Relaxed surfaces of InIZnO6 (P312)

Miller indices refer to the conventional cell with roughly a = 5.1 Å, c = 4.6 Å. A slab's termination, or an adsorbate's site, needn't be the most stable one. Unless it was free, the lattice is the bulk crystal's, which may come from another functional.

A (0001) slab (6 I, 6 In, 36 O and 6 Zn atoms), relaxed in r2SCAN+rVV10:
54
Lattice="5.1255 0 0 0 8.8776 0 0 0 28.0109" pbc="T T F"
O 0.982 1.794 8.219
O 1.014 7.206 8.217
O 3.099 8.75 8.204
O 3.675 2.821 8.336
O 3.408 6.084 8.345
O 0.783 4.397 8.39
In 5.102 0.065 8.531
I 0.048 3.062 9.322
I 2.537 7.301 9.328
Zn 2.604 1.58 9.433
Zn 5.079 5.859 9.387
O 4.472 1.424 10.31
O 4.162 7.556 10.34
O 1.633 8.735 10.276
O 1.549 2.903 10.52
O 4.366 4.284 10.547
O 1.748 6.093 10.518
In 2.545 4.416 11.666
In 0.014 0.021 11.817
O 3.358 6.068 12.92
O 0.999 7.361 12.931
O 3.28 8.769 12.921
O 0.83 1.632 12.974
O 3.579 2.912 12.959
O 0.772 4.318 12.971
I 0.006 2.958 14.015
Zn 5.108 5.916 13.959
I 2.557 7.397 13.996
Zn 2.58 1.477 14.052
O 1.733 6.071 15.037
O 1.791 8.757 15.039
O 4.331 1.629 15.091
O 1.564 2.922 15.08
O 4.408 4.33 15.09
O 4.11 7.351 15.051
In 2.549 4.46 16.194
In 0.018 8.855 16.344
O 0.815 1.654 17.493
O 1.013 7.342 17.491
O 3.322 8.723 17.464
O 3.526 3.117 17.671
O 0.93 4.296 17.735
O 3.216 5.863 17.701
Zn 2.609 1.42 18.624
Zn 5.085 6.019 18.577
I 0.026 2.862 18.683
I 2.515 7.501 18.689
In 2.587 4.504 19.48
O 1.779 8.836 19.621
O 4.28 1.646 19.666
O 4.013 7.259 19.675
O 1.549 2.767 19.794
O 4.589 4.311 19.807
O 1.58 6.232 19.792

A (11-22) slab (6 I, 6 In, 36 O and 6 Zn atoms), relaxed in r2SCAN+rVV10:
54
Lattice="6.8583 0 0 0 8.8776 0 0 0 25.5049" pbc="T T F"
O 0.565 6.244 6.989
O 0.448 0.135 7.253
O 2.524 7.552 8.172
I 0.652 7.446 8.26
Zn 0.266 1.435 8.578
O 5.548 7.341 8.577
O 5.057 1.675 8.694
In 4.059 8.715 8.756
O 4.931 4.356 8.891
O 0.248 2.992 9.692
O 0.624 6.06 9.705
O 0.579 8.746 9.796
Zn 5.465 5.932 9.987
I 5.181 3.027 10.087
O 3.27 2.869 10.336
In 1.834 4.477 10.29
O 3.365 6.025 10.597
O 3.276 8.708 10.703
O 5.38 1.61 11.328
O 5.412 4.279 11.469
O 5.344 7.289 11.599
Zn 3.421 1.444 11.88
I 3.488 7.31 11.937
In 0.017 8.791 11.86
O 1.355 1.572 12.22
O 1.622 7.309 12.227
O 1.259 4.278 12.317
O 3.684 8.717 13.187
O 3.321 2.87 13.278
O 3.588 6.01 13.285
I 1.455 2.871 13.568
In 4.926 4.352 13.645
Zn 1.522 5.883 13.625
O 6.458 2.85 13.906
O 6.39 8.717 14.036
O 6.421 6.048 14.177
O 1.667 4.269 14.801
O 1.578 1.586 14.908
In 3.109 0.038 15.215
O 1.673 7.307 15.169
I 6.621 7.466 15.417
Zn 6.337 1.493 15.518
O 4.364 4.307 15.709
O 4.319 1.621 15.8
O 4.695 7.431 15.813
O 0.012 8.795 16.614
In 0.884 4.276 16.749
O 6.744 6.114 16.811
O 6.254 2.902 16.928
Zn 4.678 5.873 16.927
I 4.292 3.007 17.245
O 2.419 3.113 17.333
O 4.495 4.574 18.252
O 4.378 1.805 18.516

A (2-1-12) slab (6 I, 6 In, 36 O and 6 Zn atoms), relaxed in r2SCAN+rVV10 with the first 21 atoms held:
54
Lattice="6.8583 0 0 0 8.8776 0 0 0 24.52" pbc="T T F"
O 2.166 0.113 10.539
O 2.124 2.814 10.576
O 1.978 5.95 10.706
In 0 0 10.828
I 3.429 1.48 10.828
Zn 3.429 7.398 10.828
O 4.88 5.95 10.95
O 4.693 0.113 11.117
O 4.734 2.814 11.08
O 0.251 4.552 12.242
O 0.209 7.253 12.278
O 0.063 1.512 12.408
Zn 1.514 2.959 12.531
In 4.943 4.439 12.531
I 1.514 5.918 12.531
O 2.965 1.512 12.653
O 2.777 4.552 12.82
O 2.819 7.253 12.783
O 5.194 0.113 13.944
O 5.152 2.814 13.981
O 5.006 5.95 14.111
O 1.291 0.018 6.901
I 0.277 1.953 7.116
O 5.623 2.969 7.109
Zn 0.405 7.186 7.236
O 5.716 6.126 7.302
O 1.643 3.105 7.51
O 2.033 6.397 7.794
In 2.756 8.38 8.155
O 4.097 4.646 8.828
O 6.74 1.424 8.877
O 3.751 1.404 8.977
Zn 5.211 2.972 9.049
In 1.938 4.668 8.97
O 4.268 7.435 9.034
I 5.423 5.955 9.123
O 6.631 4.548 9.36
O 6.749 7.293 9.406
Zn 6.511 7.434 14.248
In 3.028 8.845 14.173
I 6.446 1.471 14.268
O 1.108 5.982 14.355
O 0.996 2.732 14.457
O 0.887 0.129 14.555
O 3.328 7.462 15.71
In 1.104 4.376 15.752
O 3.135 1.443 16.036
O 6.006 1.612 16.048
Zn 4.658 3.076 15.993
I 4.623 6.136 15.987
O 3.108 4.225 16.098
O 6.041 7.245 16.186
O 6.007 4.511 16.367
O 2.351 1.218 16.976

A (2-1-12) slab (6 I, 6 In, 36 O and 6 Zn atoms), relaxed in r2SCAN+rVV10 with the first 21 atoms held:
54
Lattice="6.8583 0 0 0 8.8776 0 0 0 24.52" pbc="T T F"
O 2.166 0.113 10.539
O 2.124 2.814 10.576
O 1.978 5.95 10.706
In 0 0 10.828
I 3.429 1.48 10.828
Zn 3.429 7.398 10.828
O 4.88 5.95 10.95
O 4.693 0.113 11.117
O 4.734 2.814 11.08
O 0.251 4.552 12.242
O 0.209 7.253 12.278
O 0.063 1.512 12.408
Zn 1.514 2.959 12.531
In 4.943 4.439 12.531
I 1.514 5.918 12.531
O 2.965 1.512 12.653
O 2.777 4.552 12.82
O 2.819 7.253 12.783
O 5.194 0.113 13.944
O 5.152 2.814 13.981
O 5.006 5.95 14.111
O 1.289 0.016 6.902
I 0.277 1.954 7.117
O 5.622 2.968 7.108
Zn 0.405 7.185 7.236
O 5.716 6.126 7.302
O 1.642 3.107 7.51
O 2.033 6.397 7.794
In 2.754 8.382 8.157
O 4.096 4.646 8.827
O 6.741 1.425 8.877
O 3.751 1.404 8.977
In 1.938 4.669 8.973
O 4.268 7.435 9.033
Zn 5.211 2.972 9.05
I 5.423 5.956 9.123
O 6.63 4.548 9.36
O 6.749 7.293 9.405
Zn 6.513 7.431 14.246
In 3.031 8.843 14.185
I 6.446 1.473 14.267
O 0.994 2.735 14.446
O 1.109 5.973 14.355
O 0.887 0.132 14.558
O 3.334 7.46 15.724
In 1.117 4.358 15.763
O 5.992 1.621 16.044
Zn 4.633 3.063 15.98
I 4.634 6.13 15.994
O 3.178 1.391 16.092
O 3.12 4.247 16.112
O 6.064 7.231 16.181
O 6.003 4.483 16.352
O 2.145 1.583 16.771

A (0001) slab (10 I, 10 In, 60 O and 10 Zn atoms), relaxed in r2SCAN+rVV10 with the first 32 atoms held:
90
Lattice="5.1255 0 0 0 8.8776 0 0 0 37.1248" pbc="T T F"
O 4.318 1.625 15.061
O 1.56 2.927 15.061
O 4.373 4.326 15.061
O 1.755 6.063 15.061
O 4.122 7.366 15.061
O 1.811 8.765 15.061
In 0 0 16.284
In 2.563 4.439 16.284
O 0.808 1.625 17.507
O 3.566 2.927 17.507
O 0.752 4.326 17.507
O 3.37 6.063 17.507
O 1.003 7.366 17.507
O 3.315 8.765 17.507
Zn 2.563 1.48 18.562
I 0 2.959 18.562
Zn 0 5.918 18.562
I 2.563 7.398 18.562
O 4.318 1.625 19.618
O 1.56 2.927 19.618
O 4.373 4.326 19.618
O 1.755 6.063 19.618
O 4.122 7.366 19.618
O 1.811 8.765 19.618
In 0 0 20.841
In 2.563 4.439 20.841
O 0.808 1.625 22.064
O 3.566 2.927 22.064
O 0.752 4.326 22.064
O 3.37 6.063 22.064
O 1.003 7.366 22.064
O 3.315 8.765 22.064
O 0.988 1.796 8.221
O 1.011 7.211 8.224
O 3.098 8.752 8.209
O 3.679 2.817 8.333
O 3.404 6.087 8.35
O 0.783 4.401 8.388
In 5.101 0.071 8.533
I 0.05 3.066 9.321
I 2.536 7.305 9.334
Zn 2.605 1.585 9.441
Zn 5.079 5.861 9.386
O 4.474 1.424 10.309
O 4.163 7.556 10.344
O 1.635 8.738 10.284
O 1.55 2.911 10.519
O 4.364 4.288 10.541
O 1.747 6.099 10.527
In 2.548 4.422 11.671
In 0.01 0.016 11.819
O 3.584 2.904 12.931
O 3.367 6.076 12.929
O 3.275 8.764 12.926
O 0.827 1.632 12.963
O 0.766 4.329 12.962
O 0.995 7.363 12.957
Zn 2.57 1.487 14.025
I 0.002 2.966 14.001
Zn 5.118 5.911 13.994
I 2.561 7.392 14.007
Zn 2.57 1.472 23.131
I 0.002 2.953 23.118
Zn 5.118 5.926 23.1
I 2.561 7.404 23.123
O 4.321 1.638 24.196
O 1.567 2.924 24.168
O 4.413 4.325 24.199
O 1.736 6.07 24.162
O 4.104 7.343 24.194
O 1.796 8.768 24.162
In 2.553 4.454 25.306
In 0.014 8.861 25.453
O 0.816 1.66 26.598
O 1.012 7.35 26.606
O 3.325 8.727 26.584
O 3.525 3.117 26.781
O 0.928 4.299 26.841
O 3.214 5.863 26.816
Zn 2.61 1.422 27.738
Zn 5.083 6.024 27.684
I 0.027 2.866 27.791
I 2.513 7.504 27.804
In 2.588 4.51 28.592
O 1.779 8.84 28.737
O 4.284 1.648 28.775
O 4.009 7.256 28.791
O 1.551 2.772 28.901
O 4.59 4.313 28.915
O 1.575 6.235 28.903
